Relaxed structures from a DFT study of Cu substituting for Ni at the Σ3 (112)[1-10] symmetric tilt grain boundary in CsCl-type NiAl

They can include metastable forms and reference structures, such as a clean host or a free molecule. Learned potentials proposed many of the starting structures, and made any amorphous part.

A bicrystal and its third vector (Al88CuNi87), relaxed in r2SCAN:
176
Lattice="8.0999 4.9602 0.0004 -8.0999 4.9602 0.0004 0 0.002 25.9703" pbc="T T T"
Al -1.013 0.846 -0.001
Ni -5.063 3.332 -0.001
Ni -1.013 3.332 -0.001
Ni 3.037 3.332 0
Al -5.063 5.806 0.001
Al -1.012 5.806 0
Al 3.037 5.807 0
Ni -1.012 8.292 -0.001
Al -3.038 2.49 1.304
Al 1.012 2.491 1.305
Ni -7.088 4.937 1.26
Ni -3.038 4.936 1.262
Ni 1.012 4.937 1.262
Ni 5.063 4.937 1.26
Al -3.037 7.45 1.305
Al 1.012 7.45 1.305
Ni -1.013 1.655 2.353
Al -5.063 4.147 2.384
Al -1.013 4.146 2.383
Al 3.038 4.147 2.384
Ni -5.063 6.616 2.354
Ni -1.013 6.615 2.355
Ni 3.037 6.616 2.354
Al -1.012 9.106 2.384
Al 1.012 0.837 3.56
Ni -3.038 3.335 3.582
Ni 1.013 3.335 3.582
Ni 5.063 3.334 3.583
Al -3.039 5.798 3.563
Al 1.012 5.798 3.563
Al 5.062 5.797 3.56
Ni 1.012 8.294 3.583
Al -1.013 2.493 4.722
Al 3.038 2.496 4.727
Ni -5.064 4.981 4.737
Ni -1.013 4.978 4.736
Ni 3.038 4.981 4.737
Ni 7.087 4.978 4.737
Al -1.013 7.453 4.726
Al 3.036 7.456 4.728
Ni 1.012 1.678 5.88
Al 5.061 4.149 5.912
Al -3.039 4.15 5.913
Al 1.013 4.15 5.913
Ni -3.038 6.638 5.885
Ni 1.011 6.638 5.886
Ni 5.062 6.638 5.88
Al 1.013 9.109 5.913
Al -1.013 0.822 7.066
Ni -5.062 3.296 7.098
Ni -1.013 3.289 7.082
Ni 3.036 3.296 7.098
Al -5.063 5.784 7.068
Al -1.013 5.784 7.071
Al 3.037 5.784 7.068
Ni -1.013 8.256 7.092
Ni -7.089 4.954 8.242
Ni -3.039 4.954 8.248
Ni 1.013 4.954 8.248
Ni 5.063 4.954 8.242
Al -3.036 2.478 8.251
Al 1.009 2.478 8.251
Al -3.037 7.438 8.255
Al 1.01 7.438 8.255
Ni -1.014 1.635 9.397
Al -5.064 4.133 9.419
Al -1.013 4.124 9.399
Al 3.039 4.132 9.42
Ni -5.075 6.6 9.396
Ni -1.014 6.591 9.412
Ni 3.048 6.6 9.396
Al -1.013 9.092 9.416
Al 1.012 0.819 10.596
Ni -3.036 3.312 10.629
Ni 1.01 3.312 10.629
Ni 5.059 3.31 10.632
Al -3.062 5.79 10.583
Al 1.036 5.79 10.584
Al 5.062 5.779 10.596
Ni 1.016 8.27 10.632
Al -1.013 2.447 11.675
Al 3.034 2.476 11.679
Ni -5.066 4.99 11.723
Ni 3.041 4.99 11.723
Ni 7.087 4.99 11.722
Al 3.039 7.436 11.679
Al -1.013 7.479 11.68
Cu -1.013 4.998 11.777
Ni 1.011 1.636 12.983
Al -3.076 4.11 13.003
Al 1.05 4.111 13.004
Al 5.06 4.123 12.987
Ni -3.043 6.595 12.983
Ni 1.014 6.595 12.983
Ni 5.06 6.596 12.983
Al 1.013 9.083 12.987
Ni 7.086 4.999 14.245
Al -1.014 2.487 14.288
Al 3.037 2.482 14.296
Ni -5.072 5 14.255
Ni -1.014 4.993 14.253
Ni 3.045 5 14.255
Al -1.014 7.443 14.292
Al 3.035 7.442 14.296
Ni -3.038 3.318 15.349
Ni 1.01 3.318 15.35
Ni 5.061 3.318 15.342
Ni 1.011 8.278 15.342
Al 1.008 0.828 15.374
Al -3.039 5.788 15.371
Al 1.012 5.788 15.371
Al 5.065 5.789 15.374
Al -1.014 9.097 16.549
Ni -1.014 1.641 16.569
Al -5.064 4.135 16.552
Al -1.014 4.137 16.554
Al 3.038 4.135 16.553
Ni -5.064 6.597 16.573
Ni -1.014 6.6 16.569
Ni 3.036 6.597 16.573
Al -3.038 2.479 17.718
Al 1.011 2.479 17.718
Ni -7.089 4.955 17.725
Ni -3.039 4.955 17.725
Ni 1.012 4.955 17.725
Ni 5.063 4.955 17.725
Al -3.038 7.44 17.715
Al 1.011 7.439 17.715
Al -1.013 0.826 18.901
Ni -5.064 3.296 18.873
Ni -1.013 3.297 18.874
Ni 3.038 3.296 18.873
Al -5.064 5.785 18.903
Al -1.013 5.786 18.901
Al 3.037 5.785 18.903
Ni -1.013 8.258 18.872
Ni 1.012 1.68 20.087
Al -3.038 4.151 20.057
Al 1.012 4.152 20.057
Al 5.062 4.152 20.057
Ni -3.039 6.64 20.085
Ni 1.012 6.64 20.085
Ni 5.061 6.64 20.087
Al 1.011 9.112 20.057
Al -1.013 2.498 21.243
Al 3.037 2.498 21.243
Ni -5.063 4.983 21.235
Ni -1.014 4.984 21.233
Ni 3.036 4.983 21.234
Ni 7.086 4.983 21.234
Al -1.013 7.458 21.242
Al 3.037 7.458 21.243
Al 1.012 0.841 22.408
Ni -3.038 3.338 22.387
Ni 1.013 3.338 22.388
Ni 5.062 3.338 22.387
Al -3.038 5.801 22.408
Al 1.012 5.801 22.408
Al 5.062 5.801 22.408
Ni 1.012 8.298 22.387
Ni -1.013 1.66 23.616
Al -5.063 4.151 23.585
Al -1.013 4.151 23.585
Al 3.037 4.151 23.586
Ni -5.063 6.62 23.617
Ni -1.012 6.62 23.616
Ni 3.037 6.62 23.616
Al -1.013 9.111 23.585
Al -3.038 2.494 24.665
Al 1.012 2.495 24.665
Ni -7.087 4.941 24.708
Ni -3.038 4.94 24.708
Ni 1.012 4.941 24.709
Ni 5.062 4.941 24.708
Al -3.038 7.455 24.665
Al 1.013 7.455 24.665

A bicrystal and its third vector (Al44CuNi43), relaxed in r2SCAN:
88
Lattice="4.05 4.9602 0.0006 -4.05 4.9602 0.0006 0 0.0033 25.9737" pbc="T T T"
Ni -1.013 3.322 0
Al -1.012 5.797 0.002
Al 3.037 5.797 0.001
Ni -1.012 8.282 -0.001
Al 1.012 2.48 1.307
Ni -3.037 4.927 1.26
Ni 1.013 4.926 1.261
Al 1.012 7.44 1.307
Ni -1.013 1.645 2.355
Al -1.013 4.136 2.384
Al 3.038 4.136 2.385
Ni -1.013 6.605 2.356
Ni 1.013 3.324 3.584
Al -3.038 5.786 3.563
Al 1.013 5.786 3.562
Ni 1.012 8.283 3.584
Al -1.013 2.484 4.724
Ni -1.013 4.971 4.737
Ni 3.037 4.97 4.736
Al -1.013 7.446 4.727
Ni 1.013 1.671 5.884
Al -3.038 4.144 5.912
Al 1.013 4.144 5.913
Ni 1.011 6.631 5.884
Ni -1.012 3.287 7.083
Al -1.013 5.781 7.069
Al 3.037 5.778 7.066
Ni -1.012 8.253 7.092
Ni -3.032 4.955 8.245
Ni 1.007 4.955 8.245
Al 1.016 2.478 8.251
Al 1.009 7.438 8.251
Ni -1.013 1.639 9.391
Al -1.012 4.119 9.399
Al 3.038 4.128 9.413
Ni -1.013 6.588 9.415
Ni 1.01 3.306 10.638
Al -3.057 5.784 10.582
Al 1.032 5.784 10.581
Ni 1.015 8.266 10.638
Al -1.012 2.44 11.68
Ni 3.038 4.981 11.72
Al -1.012 7.467 11.684
Cu -1.012 4.987 11.778
Ni 1.01 1.638 12.985
Al -3.076 4.114 13.011
Al 1.051 4.114 13.012
Ni 1.015 6.598 12.984
Al -1.013 2.502 14.296
Ni -1.013 5.006 14.257
Ni 3.038 5.018 14.262
Al -1.013 7.452 14.306
Ni 1.01 3.329 15.358
Al -3.036 5.8 15.381
Al 1.011 5.799 15.38
Ni 1.013 8.289 15.358
Ni -1.013 1.649 16.572
Al -1.013 4.145 16.561
Al 3.037 4.145 16.56
Ni -1.013 6.607 16.579
Al 1.013 2.486 17.725
Ni -3.037 4.962 17.73
Ni 1.013 4.962 17.731
Al 1.012 7.446 17.725
Ni -1.012 3.3 18.88
Al -1.013 5.79 18.909
Al 3.037 5.79 18.907
Ni -1.013 8.263 18.881
Ni 1.012 1.682 20.09
Al -3.037 4.154 20.062
Al 1.012 4.154 20.063
Ni 1.012 6.641 20.091
Al -1.013 2.498 21.247
Ni -1.013 4.985 21.241
Ni 3.037 4.983 21.239
Al -1.013 7.459 21.248
Ni 1.012 3.337 22.392
Al -3.038 5.8 22.413
Al 1.012 5.8 22.413
Ni 1.012 8.297 22.393
Ni -1.014 1.658 23.621
Al -1.013 4.148 23.589
Al 3.037 4.148 23.589
Ni -1.013 6.618 23.623
Al 1.012 2.491 24.669
Ni -3.038 4.938 24.711
Ni 1.013 4.938 24.713
Al 1.012 7.452 24.669

A bicrystal and its third vector (Al22CuNi21), relaxed in r2SCAN:
44
Lattice="4.05 0 0 0 4.9602 0 0 0.0001 25.9979" pbc="T T T"
Al 3.038 0.839 -0.001
Al 1.013 2.48 1.305
Ni 1.013 4.926 1.256
Ni 3.038 1.646 2.354
Al 3.038 4.136 2.382
Al 1.013 0.826 3.559
Ni 1.013 3.322 3.582
Ni 3.037 0.01 4.735
Al 3.038 2.485 4.722
Ni 1.013 1.671 5.881
Al 1.013 4.145 5.911
Al 3.038 0.821 7.066
Ni 3.038 3.292 7.079
Ni 1.013 0 8.245
Al 1.013 2.481 8.248
Ni 3.038 1.637 9.404
Al 3.038 4.119 9.396
Al 1.013 0.823 10.569
Ni 1.013 3.298 10.646
Al 3.038 2.466 11.689
Cu 3.038 0.014 11.79
Ni 1.013 1.625 12.992
Al 1.012 4.092 13.049
Ni 3.037 0.053 14.281
Al 3.037 2.498 14.318
Al 1.012 0.841 15.399
Ni 1.011 3.328 15.387
Ni 3.037 1.647 16.594
Al 3.037 4.144 16.584
Al 1.012 2.486 17.749
Ni 1.013 0.004 17.752
Al 3.037 0.83 18.929
Ni 3.037 3.301 18.903
Ni 1.012 1.68 20.113
Al 1.012 4.153 20.084
Ni 3.037 0.023 21.262
Al 3.037 2.498 21.269
Al 1.012 0.838 22.435
Ni 1.013 3.335 22.413
Ni 3.037 1.656 23.644
Al 3.038 4.146 23.611
Al 1.012 2.49 24.691
Ni 1.013 4.936 24.734
Ni 3.037 3.324 25.995
